Relaxed structures from a DFT study of a Si vacancy near the interface of SiO2 on Si(001) under 1.5% biaxial compression

They can include metastable forms and reference structures, such as a clean host or a free molecule. Learned potentials proposed many of the starting structures, and made any amorphous part.

A periodic cell (H6O69Si132, charge -1, net moment 1 μB), relaxed in r2SCAN:
207
Lattice="10.7253 0 0 0 10.7253 0 0.5164 0.1638 30.357" pbc="T T T"
O 2.779 8.057 0.132
O 8.195 2.652 0.232
Si 4.364 4.033 0.62
Si 1.631 6.978 0.61
Si 3.894 9.174 0.609
Si 1.27 1.3 0.718
Si 7.145 1.51 0.789
Si 9.303 3.717 0.825
Si 7.337 7.249 0.786
Si 9.006 8.954 0.78
Si 2.777 5.298 1.85
Si 2.797 0.036 1.966
Si 8.21 5.425 1.996
Si 0.104 8.074 2
Si 5.49 8.075 1.971
Si 5.599 2.715 2.079
Si 8.18 10.667 2.147
Si 10.755 2.568 2.21
Si 4.153 6.631 3.292
Si 4.167 1.352 3.365
Si 1.474 4.01 3.36
Si 6.895 4.08 3.439
Si 9.578 6.678 3.422
Si 1.454 9.419 3.376
Si 6.735 9.4 3.462
Si 9.487 1.232 3.578
Si 2.818 2.681 4.75
Si 2.813 8.01 4.684
Si 8.166 2.679 4.831
Si 0.169 5.335 4.795
Si 5.475 5.359 4.772
Si 8.157 8.023 4.754
Si 5.445 10.749 4.827
Si 0.158 10.662 4.875
Si 1.503 6.699 6.142
Si 4.111 9.347 6.136
Si 1.493 1.337 6.166
Si 6.812 1.348 6.195
Si 4.154 4.004 6.16
Si 9.543 3.996 6.175
Si 6.824 6.69 6.15
Si 9.493 9.328 6.188
Si 8.171 5.333 7.519
Si 2.828 5.359 7.538
Si 0.129 7.997 7.539
Si 5.474 8.028 7.521
Si 2.799 10.695 7.533
Si 8.165 10.707 7.547
Si 0.143 2.653 7.552
Si 5.477 2.669 7.568
Si 4.143 1.295 8.919
Si 9.517 1.315 8.934
Si 1.489 4 8.905
Si 6.844 4.004 8.926
Si 4.158 6.698 8.943
Si 9.512 6.653 8.908
Si 1.451 9.364 8.914
Si 6.809 9.359 8.908
Si 2.829 2.663 10.282
Si 8.172 2.653 10.316
Si 10.854 5.312 10.274
Si 5.52 5.35 10.304
Si 2.794 8.049 10.311
Si 8.152 7.997 10.258
Si 5.462 10.672 10.301
Si 10.85 10.691 10.312
Si 1.454 6.66 11.643
Si 9.47 9.328 11.641
Si 1.503 1.314 11.655
Si 6.792 1.297 11.659
Si 4.178 4 11.662
Si 9.535 3.991 11.689
Si 6.855 6.682 11.705
Si 4.14 9.356 11.739
Si 10.901 2.644 13.03
Si 2.857 5.379 13.006
Si 10.771 7.947 13.002
Si 8.084 10.624 13.009
Si 5.499 2.661 13.069
Si 8.199 5.333 13.091
Si 5.459 7.951 13.104
Si 2.838 10.774 13.11
Si 9.464 1.266 14.262
Si 1.423 9.302 14.265
Si 1.562 4.008 14.356
Si 6.843 4.003 14.43
Si 4.245 6.526 14.533
Si 9.487 6.676 14.535
Si 6.756 9.324 14.478
Si 4.158 1.437 14.558
Si 2.812 8.062 15.644
Si 10.735 10.556 15.605
Si 8.243 2.63 15.73
Si 0.268 5.336 15.757
Si 3.207 3.197 15.865
Si 7.977 7.902 15.91
Si 5.485 10.749 15.881
O 1.077 0.804 16.387
Si 4.592 5.102 16.709
Si 9.995 3.614 16.931
Si 1.875 6.49 17.061
Si 3.921 9.488 17.099
Si 9.219 9.5 17.082
Si 7.159 1.117 17.161
O 2.448 2.723 17.302
Si 0.953 2.068 17.394
O 3.234 5.686 17.518
Si 6.532 6.789 17.473
O 8.241 10.701 17.644
O 5.312 4.029 17.766
H 2.978 10.412 17.786
H 9.589 3.986 18.298
O 1.15 7.006 18.429
O 9.951 8.853 18.4
O 6.684 1.919 18.511
Si 5.268 8.375 18.617
O 0.503 1.432 18.823
Si 6.228 3.42 18.934
O 9.412 6.34 19.112
Si 10.522 7.519 19.13
O 7.522 4.352 19.252
Si 7.83 5.962 19.328
O 5.903 9.665 19.462
O 4.6 7.431 19.808
Si 10.714 1.288 20.335
O 5.376 3.335 20.3
O 9.106 1.136 20.6
O 10.94 7.961 20.633
O 4.525 0.879 20.792
O 7.597 6.355 20.917
Si 5.496 10.321 20.884
O 0.653 10.639 20.908
O 0.406 2.631 21.103
Si 4.509 2.418 21.292
O 2.993 2.923 21.303
Si 4.432 7.627 21.402
Si 10.737 9.285 21.528
O 6.841 10.823 21.614
O 9.132 9.491 21.698
Si 8.425 0.221 21.762
O 1.4 4.965 21.79
O 2.926 7.208 21.805
O 4.731 9.183 21.759
Si 1.571 3.342 21.938
O 5.43 6.7 22.275
Si 6.93 6.11 22.365
Si 2.23 6.038 22.662
O 5.151 2.548 22.781
O 6.909 4.538 22.78
O 0.702 9.082 22.965
O 8.705 0.823 23.24
O 3.382 5.169 23.401
O 1.371 2.825 23.454
O 7.691 6.899 23.568
Si 6.131 3.451 23.695
O 1.329 6.686 23.832
H 1.894 3.204 24.168
Si 0.66 8.1 24.231
O 7.132 2.482 24.508
Si 8.009 1.137 24.656
O 9.884 7.794 24.675
O 5.293 4.237 24.845
Si 3.888 5.011 24.915
Si 8.465 7.126 24.963
O 7.075 10.615 25.154
O 1.43 8.814 25.437
O 2.745 4.097 25.627
O 4.039 6.447 25.623
O 9.196 1.395 25.725
O 8.63 5.704 25.741
O 7.726 8.161 25.967
O 5.254 8.781 26.053
Si 6.745 9.42 26.201
H 2.902 10.59 26.446
O 0.739 2.625 26.478
Si 4.422 7.557 26.733
Si 2.114 9.399 26.77
Si 9.959 2.176 26.903
Si 2.021 3.487 26.933
O 9.151 3.538 27.249
Si 8.829 5.126 27.239
O 3.083 8.219 27.352
O 3.067 2.514 27.681
O 5.18 4.117 27.714
O 6.882 10.021 27.707
O 1.648 4.711 27.911
O 5.272 6.79 27.886
O 0.978 9.789 27.851
O 5.362 1.417 28.021
O 10.047 5.944 27.953
O 7.479 5.351 28.086
O 10.077 1.156 28.159
Si 4.524 2.758 28.326
Si 5.911 5.401 28.414
Si 6.098 0.194 28.798
Si 0.57 5.444 28.863
Si 10.796 10.621 28.891
O 1.33 6.643 29.625
O 9.725 9.604 29.561
O 5.023 10 29.591
H 7.582 7.182 29.707
O 7.126 0.857 29.84
O 4.415 3.017 29.92
O 10.726 4.368 29.915
O 5.69 5.282 30.023
O 0.954 0.409 30.137
H 2.324 2.478 30.166

A periodic cell (H6O69Si132, charge -1, net moment 1 μB), relaxed in r2SCAN:
207
Lattice="10.7253 0 0 0 10.7253 0 0.5164 0.1638 30.357" pbc="T T T"
O 2.777 8.027 0.142
O 8.196 2.624 0.237
Si 4.342 4.018 0.632
Si 1.629 6.95 0.625
Si 3.886 9.148 0.623
Si 1.258 1.266 0.724
Si 7.136 1.493 0.798
Si 9.306 3.687 0.83
Si 7.33 7.22 0.788
Si 8.994 8.93 0.775
Si 2.765 5.273 1.873
Si 8.204 5.394 1.996
Si 0.091 8.046 2.001
Si 5.484 8.042 1.978
Si 2.782 10.727 1.977
Si 5.585 2.691 2.081
Si 8.167 10.638 2.148
Si 10.749 2.533 2.22
Si 4.149 6.599 3.307
Si 4.159 1.318 3.368
Si 1.465 3.973 3.373
Si 6.887 4.047 3.442
Si 9.571 6.644 3.424
Si 1.443 9.382 3.386
Si 6.729 9.365 3.467
Si 9.478 1.194 3.583
Si 2.803 7.972 4.694
Si 2.81 2.64 4.758
Si 8.156 2.639 4.834
Si 0.155 5.297 4.801
Si 5.469 5.317 4.784
Si 8.15 7.984 4.759
Si 5.436 10.712 4.83
Si 0.145 10.622 4.885
Si 1.494 6.655 6.149
Si 4.104 9.307 6.142
Si 1.486 1.294 6.173
Si 6.804 1.305 6.2
Si 4.146 3.956 6.17
Si 9.532 3.954 6.18
Si 6.822 6.648 6.157
Si 9.484 9.284 6.198
Si 2.814 5.31 7.544
Si 8.162 5.287 7.528
Si 10.845 7.948 7.547
Si 5.466 7.982 7.523
Si 2.791 10.65 7.542
Si 0.135 2.609 7.556
Si 5.469 2.617 7.578
Si 8.151 10.66 7.555
Si 4.139 1.24 8.933
Si 9.506 1.271 8.933
Si 1.476 3.953 8.917
Si 6.83 3.958 8.933
Si 4.152 6.645 8.94
Si 9.508 6.601 8.919
Si 1.446 9.312 8.919
Si 6.797 9.306 8.917
Si 2.832 2.622 10.287
Si 8.159 2.604 10.314
Si 5.504 5.303 10.314
Si 10.837 5.253 10.296
Si 8.137 7.937 10.265
Si 2.79 7.986 10.31
Si 5.45 10.606 10.32
Si 10.84 10.641 10.304
Si 1.504 1.261 11.637
Si 9.466 9.269 11.629
Si 6.776 1.251 11.654
Si 4.186 3.941 11.685
Si 9.495 3.95 11.706
Si 1.462 6.597 11.651
Si 6.857 6.607 11.721
Si 4.133 9.267 11.759
Si 10.881 2.582 12.992
Si 2.855 5.314 13.034
Si 10.768 7.888 12.986
Si 8.084 10.577 12.978
Si 5.547 2.641 13.086
Si 8.116 5.218 13.142
Si 5.472 7.868 13.136
Si 2.815 10.697 13.09
Si 9.449 1.226 14.234
Si 1.5 3.953 14.342
Si 1.374 9.268 14.267
Si 4.167 1.347 14.49
Si 9.48 6.603 14.489
Si 6.749 9.308 14.461
Si 6.656 4.073 14.586
Si 4.177 6.529 14.6
Si 8.221 2.625 15.605
Si 10.724 10.564 15.588
Si 2.764 8.071 15.656
Si 3.102 3.007 15.79
Si 10.957 5.3 15.766
Si 8.096 7.974 15.835
Si 5.495 10.728 15.876
O 1.092 0.803 16.348
Si 4.382 4.88 16.416
Si 9.941 3.559 16.898
Si 1.852 6.462 17.036
Si 7.175 1.175 17.096
Si 3.92 9.475 17.087
Si 9.246 9.57 17.102
O 2.429 2.662 17.302
Si 0.917 2.037 17.385
O 3.178 5.567 17.395
O 5.475 4.452 17.597
Si 6.918 7.153 17.664
O 8.231 10.751 17.666
H 3.017 10.407 17.817
O 6.627 2.118 18.336
H 9.493 3.923 18.256
O 1.228 7.035 18.435
O 9.956 8.837 18.393
Si 5.307 8.472 18.635
O 0.464 1.382 18.805
Si 6.21 3.628 18.779
O 9.581 6.312 19.249
Si 10.616 7.559 19.155
O 7.514 4.478 19.27
Si 7.981 6.036 19.432
O 5.865 9.814 19.437
O 4.721 7.492 19.835
O 5.248 3.49 20.073
Si 10.694 1.371 20.332
O 9.089 1.232 20.616
O 11.048 8.087 20.626
O 4.521 1.016 20.728
Si 5.472 10.453 20.866
O 0.397 2.774 20.984
O 7.703 6.438 20.997
O 0.642 10.768 20.995
Si 4.495 2.574 21.16
O 2.972 3.041 21.251
Si 4.499 7.727 21.419
Si 10.732 9.376 21.537
O 6.823 0.197 21.603
O 9.112 9.542 21.605
Si 8.411 0.273 21.744
O 4.713 9.306 21.736
O 1.404 5.087 21.757
O 2.997 7.277 21.798
Si 1.545 3.459 21.867
O 5.518 6.854 22.329
Si 7.004 6.226 22.433
O 5.205 2.715 22.613
Si 2.265 6.123 22.644
O 6.959 4.657 22.844
O 0.609 9.156 23.007
O 8.713 0.793 23.249
O 1.302 2.912 23.367
O 3.393 5.219 23.381
Si 6.143 3.514 23.65
O 7.793 7.004 23.619
O 1.379 6.783 23.816
H 1.819 3.257 24.102
Si 0.696 8.173 24.266
O 7.105 2.48 24.427
Si 7.981 1.143 24.64
O 5.265 4.216 24.822
O 9.977 7.804 24.84
Si 3.871 5.012 24.9
Si 8.526 7.174 25.045
O 7.041 10.63 25.151
O 1.536 8.925 25.403
O 2.713 4.094 25.585
O 4.034 6.428 25.64
O 9.146 1.42 25.725
O 8.624 5.728 25.787
O 7.765 8.211 26.023
O 5.265 8.756 26.043
Si 6.736 9.437 26.211
O 0.721 2.607 26.444
H 2.959 10.628 26.577
Si 4.426 7.546 26.74
Si 2.153 9.427 26.803
Si 9.944 2.171 26.899
Si 1.993 3.486 26.899
O 9.161 3.541 27.267
Si 8.819 5.124 27.277
O 3.092 8.213 27.362
O 3.04 2.527 27.662
O 5.154 4.118 27.717
O 6.85 10.042 27.712
O 0.967 9.764 27.849
O 1.604 4.711 27.868
O 5.278 6.787 27.895
O 5.321 1.416 28.038
O 10.018 5.948 28.013
O 10.072 1.136 28.141
O 7.461 5.317 28.114
Si 4.489 2.763 28.328
Si 5.893 5.39 28.431
Si 6.066 0.199 28.813
Si 0.562 5.423 28.875
Si 10.781 10.6 28.886
O 1.346 6.606 29.634
O 9.708 9.585 29.555
O 5.005 9.989 29.606
H 7.57 7.157 29.709
O 7.103 0.857 29.845
O 4.373 3.022 29.92
O 10.744 4.328 29.924
O 5.664 5.272 30.037
O 0.934 0.386 30.135
H 2.314 2.44 30.17

A periodic cell (H6O69Si132), relaxed in r2SCAN:
207
Lattice="10.7253 0 0 0 10.7253 0 0.5164 0.1638 30.357" pbc="T T T"
O 2.769 8.028 0.137
O 8.19 2.622 0.233
Si 4.332 4.013 0.628
Si 1.621 6.95 0.614
Si 3.879 9.149 0.609
Si 1.246 1.262 0.717
Si 7.131 1.491 0.791
Si 9.301 3.685 0.824
Si 7.318 7.214 0.776
Si 8.982 8.922 0.763
Si 2.756 5.273 1.863
Si 8.193 5.391 1.984
Si 0.081 8.044 1.99
Si 5.475 8.043 1.964
Si 2.776 10.727 1.966
Si 5.577 2.687 2.073
Si 8.162 10.634 2.137
Si 10.745 2.536 2.214
Si 4.139 6.603 3.29
Si 4.15 1.317 3.357
Si 1.457 3.978 3.364
Si 6.877 4.045 3.43
Si 9.56 6.643 3.411
Si 1.433 9.382 3.371
Si 6.72 9.365 3.454
Si 9.472 1.193 3.57
Si 2.802 2.641 4.743
Si 2.792 7.973 4.678
Si 8.139 7.984 4.743
Si 8.148 2.637 4.818
Si 0.143 5.299 4.789
Si 5.456 5.321 4.764
Si 5.426 10.711 4.816
Si 0.137 10.621 4.871
Si 6.811 6.644 6.138
Si 1.48 6.66 6.133
Si 4.093 9.308 6.124
Si 1.476 1.296 6.157
Si 6.794 1.306 6.183
Si 4.132 3.967 6.151
Si 9.523 3.951 6.165
Si 9.473 9.286 6.18
Si 5.463 2.634 7.55
Si 10.848 2.606 7.542
Si 2.789 5.308 7.528
Si 8.153 5.286 7.509
Si 5.452 7.976 7.499
Si 10.833 7.955 7.53
Si 2.782 10.654 7.521
Si 8.141 10.659 7.537
Si 4.129 1.264 8.893
Si 9.496 1.267 8.919
Si 1.453 3.951 8.911
Si 6.828 3.959 8.918
Si 4.131 6.643 8.914
Si 9.497 6.601 8.895
Si 1.432 9.322 8.899
Si 6.788 9.295 8.887
Si 8.131 7.931 10.242
Si 2.815 2.615 10.271
Si 8.155 2.602 10.304
Si 5.484 5.299 10.283
Si 10.809 5.256 10.288
Si 2.773 7.991 10.279
Si 5.442 10.625 10.255
Si 10.828 10.644 10.297
Si 6.788 1.214 11.618
Si 1.481 1.273 11.637
Si 1.441 6.607 11.624
Si 9.457 9.258 11.612
Si 4.177 3.934 11.66
Si 9.475 3.945 11.718
Si 6.813 6.622 11.684
Si 4.103 9.332 11.681
Si 5.471 2.519 13.023
Si 10.906 2.615 13.019
Si 2.848 5.327 12.989
Si 10.747 7.877 12.979
Si 5.471 7.991 13.027
Si 8.099 10.567 12.98
Si 8.075 5.247 13.118
Si 2.776 10.678 13.08
Si 9.511 1.182 14.221
Si 1.349 9.245 14.277
Si 1.542 4.003 14.368
Si 4.086 6.742 14.419
Si 4.11 1.299 14.51
Si 6.802 3.778 14.476
Si 9.448 6.586 14.472
Si 6.749 9.32 14.468
O 4.923 5.974 15.633
Si 10.753 10.547 15.616
Si 8.314 2.485 15.681
Si 2.688 8.036 15.712
Si 3.164 3.052 15.804
Si 10.93 5.317 15.759
Si 8.078 7.934 15.828
Si 5.477 10.707 15.898
Si 5.139 4.401 16.037
O 1.12 0.788 16.381
Si 9.993 3.552 16.913
Si 1.827 6.357 17.067
Si 3.912 9.422 17.096
Si 9.275 9.503 17.126
Si 7.193 1.079 17.16
O 2.49 2.688 17.3
Si 0.981 2.04 17.406
O 5.648 4.304 17.596
Si 7.017 7.173 17.734
O 8.238 10.647 17.705
H 3.037 10.348 17.868
H 9.524 3.911 18.263
O 6.738 2.016 18.434
O 9.998 8.778 18.402
O 1.276 7.017 18.477
Si 5.303 8.43 18.65
O 0.533 1.397 18.826
Si 6.332 3.533 18.854
Si 10.668 7.531 19.208
O 7.605 4.426 19.336
O 9.639 6.276 19.305
O 5.837 9.8 19.413
Si 8.049 5.988 19.501
O 4.741 7.454 19.855
O 5.312 3.455 20.094
Si 10.74 1.375 20.353
O 9.131 1.235 20.606
O 4.523 1.004 20.735
O 0.36 8.087 20.664
Si 5.482 10.444 20.855
O 0.433 2.78 21
O 7.729 6.421 21.035
O 0.678 10.765 21.01
Si 4.518 2.56 21.18
O 3.008 3.072 21.225
Si 4.519 7.712 21.444
O 6.851 0.201 21.544
Si 10.757 9.383 21.566
O 9.136 9.548 21.593
Si 8.434 0.28 21.728
O 4.75 9.292 21.736
O 1.422 5.092 21.773
O 3.014 7.279 21.813
Si 1.586 3.467 21.878
O 5.536 6.839 22.348
Si 7.02 6.211 22.473
O 5.217 2.698 22.634
Si 2.281 6.128 22.667
O 6.97 4.641 22.867
O 0.608 9.167 23.042
O 8.709 0.802 23.234
O 1.371 2.891 23.367
O 3.409 5.221 23.394
O 7.808 7.002 23.642
Si 6.151 3.5 23.677
O 1.392 6.792 23.829
H 1.863 3.245 24.115
Si 0.706 8.174 24.297
O 7.11 2.465 24.45
Si 7.991 1.127 24.641
O 5.27 4.207 24.84
Si 3.877 5.006 24.918
O 9.992 7.791 24.87
Si 8.539 7.164 25.073
O 7.059 10.605 25.138
O 1.551 8.925 25.426
O 2.713 4.087 25.586
O 9.162 1.396 25.719
O 4.037 6.421 25.657
O 8.62 5.71 25.795
O 7.776 8.2 26.047
O 5.275 8.746 26.037
Si 6.744 9.427 26.212
O 0.721 2.601 26.44
H 2.973 10.632 26.599
Si 4.438 7.543 26.75
Si 2.17 9.429 26.825
Si 9.948 2.155 26.896
Si 1.991 3.477 26.899
O 9.156 3.52 27.266
Si 8.815 5.102 27.283
O 3.111 8.214 27.38
O 3.037 2.517 27.661
O 5.14 4.123 27.721
O 6.849 10.046 27.707
O 1.606 4.703 27.869
O 5.296 6.788 27.902
O 0.984 9.758 27.872
O 5.325 1.422 28.034
O 10.013 5.933 28.012
O 10.077 1.125 28.142
O 7.462 5.293 28.127
Si 4.483 2.762 28.327
Si 5.893 5.385 28.436
Si 6.062 0.2 28.805
Si 0.561 5.416 28.871
Si 10.776 10.588 28.891
O 9.695 9.57 29.544
O 1.34 6.605 29.627
O 4.996 9.992 29.595
H 7.557 7.153 29.698
O 7.099 0.849 29.845
O 4.361 3.017 29.921
O 10.747 4.324 29.927
O 5.659 5.268 30.043
H 2.296 2.421 30.143
O 0.901 0.371 30.163

A periodic cell (H6O69Si132), relaxed in r2SCAN:
207
Lattice="10.7253 0 0 0 10.7253 0 0.5164 0.1638 30.357" pbc="T T T"
O 2.779 8.071 0.124
O 8.196 2.666 0.226
Si 4.37 4.035 0.613
Si 1.63 6.989 0.592
Si 3.896 9.186 0.594
Si 1.272 1.309 0.711
Si 7.15 1.52 0.777
Si 9.306 3.73 0.814
Si 7.337 7.255 0.769
Si 9.006 8.957 0.767
Si 2.78 5.31 1.83
Si 2.805 0.052 1.953
Si 8.212 5.439 1.982
Si 0.106 8.085 1.986
Si 5.493 8.088 1.952
Si 5.606 2.724 2.072
Si 8.187 10.676 2.131
Si 0.038 2.587 2.198
Si 1.479 4.03 3.344
Si 4.155 6.646 3.267
Si 4.172 1.367 3.352
Si 6.898 4.097 3.423
Si 9.581 6.692 3.406
Si 1.458 9.435 3.354
Si 6.738 9.414 3.442
Si 9.491 1.247 3.558
Si 2.823 2.7 4.732
Si 5.478 5.38 4.75
Si 2.819 8.025 4.658
Si 8.161 8.04 4.734
Si 5.451 0.039 4.808
Si 8.172 2.696 4.807
Si 0.174 5.353 4.778
Si 0.163 10.678 4.853
Si 1.495 1.356 6.142
Si 4.158 4.029 6.136
Si 1.511 6.72 6.117
Si 6.827 6.708 6.13
Si 4.115 9.361 6.109
Si 6.817 1.369 6.169
Si 9.546 4.013 6.15
Si 9.497 9.348 6.162
Si 0.144 2.67 7.527
Si 5.485 2.695 7.539
Si 2.83 5.382 7.516
Si 8.177 5.351 7.493
Si 0.139 8.02 7.51
Si 5.479 8.051 7.498
Si 2.802 10.71 7.502
Si 8.173 10.733 7.518
Si 4.144 1.32 8.873
Si 9.522 1.335 8.912
Si 1.486 4.018 8.875
Si 6.855 4.021 8.901
Si 4.161 6.722 8.917
Si 9.524 6.675 8.87
Si 1.453 9.389 8.887
Si 6.817 9.391 8.874
Si 2.817 2.666 10.239
Si 10.854 5.333 10.247
Si 8.177 8.035 10.209
Si 8.183 2.672 10.302
Si 5.526 5.369 10.271
Si 2.795 8.078 10.286
Si 5.472 10.719 10.259
Si 10.855 10.713 10.296
Si 1.498 1.337 11.646
Si 6.803 1.32 11.642
Si 4.173 3.997 11.595
Si 1.448 6.688 11.61
Si 6.88 6.721 11.633
Si 9.479 9.35 11.623
Si 9.549 4.009 11.674
Si 4.135 9.422 11.685
Si 2.863 5.375 12.937
Si 5.486 2.689 13.037
Si 10.915 2.674 13.043
Si 8.204 5.38 13.049
Si 5.492 8.022 13
Si 10.776 7.965 12.993
Si 8.091 10.643 12.998
Si 2.841 0.081 13.106
Si 1.467 9.287 14.25
Si 9.441 1.31 14.256
Si 4.336 6.52 14.338
Si 1.596 4.053 14.359
Si 6.759 4.128 14.358
Si 9.483 6.693 14.527
Si 6.758 9.33 14.458
Si 4.174 1.464 14.557
Si 2.89 7.976 15.612
Si 10.727 10.541 15.594
Si 8.163 2.714 15.721
Si 10.983 5.346 15.748
Si 3.209 3.206 15.9
Si 7.933 7.873 15.911
Si 5.478 10.744 15.858
O 1.062 0.807 16.359
Si 9.971 3.623 16.913
Si 4.552 5.003 17.045
Si 7.129 1.134 17.131
Si 1.842 6.498 17.063
Si 3.926 9.461 17.065
Si 9.182 9.495 17.08
O 2.411 2.723 17.303
Si 0.917 2.056 17.384
Si 6.493 6.743 17.516
O 3.157 5.682 17.624
O 8.232 10.735 17.585
H 2.911 10.35 17.692
O 5.129 3.998 18.195
H 9.62 4.014 18.288
O 1.095 7.103 18.373
O 9.864 8.881 18.434
O 6.655 1.881 18.503
Si 5.216 8.367 18.647
O 0.461 1.398 18.792
Si 6.265 3.326 19.114
O 9.383 6.348 19.089
Si 10.475 7.548 19.134
O 7.565 4.288 19.249
Si 7.832 5.9 19.362
O 5.861 9.645 19.485
O 4.529 7.419 19.809
Si 10.745 1.262 20.333
O 9.142 1.144 20.633
O 5.634 3.135 20.569
O 10.907 7.951 20.637
O 4.496 0.793 20.948
O 7.609 6.268 20.946
Si 5.51 10.263 20.949
O 0.683 10.607 20.885
O 0.515 2.597 21.061
O 3.101 2.961 21.303
Si 4.419 7.561 21.421
Si 4.563 2.33 21.458
Si 10.762 9.276 21.551
O 6.874 10.799 21.601
Si 8.45 0.237 21.799
O 1.424 4.928 21.804
O 2.908 7.19 21.839
O 4.812 9.084 21.819
O 9.169 9.514 21.762
Si 1.65 3.313 21.933
O 5.399 6.559 22.216
Si 6.909 6.023 22.389
Si 2.223 6.009 22.696
O 6.911 4.46 22.829
O 5.108 2.473 22.981
O 0.761 9.058 22.966
O 8.682 0.881 23.261
O 1.456 2.747 23.43
O 3.382 5.157 23.436
O 7.611 6.866 23.583
Si 6.13 3.425 23.808
O 1.296 6.647 23.848
H 1.948 3.13 24.164
Si 0.637 8.071 24.231
O 7.139 2.485 24.639
O 9.829 7.796 24.574
Si 8.015 1.132 24.706
O 5.314 4.29 24.91
Si 8.438 7.111 24.949
Si 3.881 5.018 24.955
O 7.089 10.589 25.151
O 1.356 8.75 25.483
O 2.753 4.071 25.639
O 3.991 6.462 25.649
O 8.647 5.694 25.723
O 9.217 1.352 25.763
O 7.727 8.14 25.976
O 5.256 8.775 26.055
Si 6.749 9.404 26.207
H 2.859 10.58 26.349
O 0.738 2.62 26.488
Si 4.409 7.571 26.75
Si 2.091 9.402 26.759
Si 9.962 2.174 26.926
Si 2.02 3.478 26.947
O 9.144 3.536 27.244
Si 8.827 5.124 27.227
O 3.083 8.257 27.367
O 3.06 2.504 27.701
O 5.163 4.123 27.722
O 6.889 10.018 27.706
O 1.651 4.715 27.909
O 10.043 5.945 27.943
O 5.258 6.796 27.897
O 0.992 9.833 27.86
O 5.372 1.425 28.012
O 7.471 5.359 28.061
O 10.081 1.185 28.206
Si 4.523 2.756 28.33
Si 5.906 5.405 28.41
Si 6.104 0.201 28.788
Si 0.57 5.454 28.851
Si 10.796 10.633 28.907
O 9.723 9.6 29.548
O 1.328 6.659 29.61
O 5.024 10.011 29.58
H 7.586 7.185 29.69
O 7.129 0.863 29.834
O 4.419 3.011 29.927
O 10.731 4.382 29.912
O 5.703 5.28 30.022
H 2.308 2.469 30.129
O 0.934 0.394 30.18
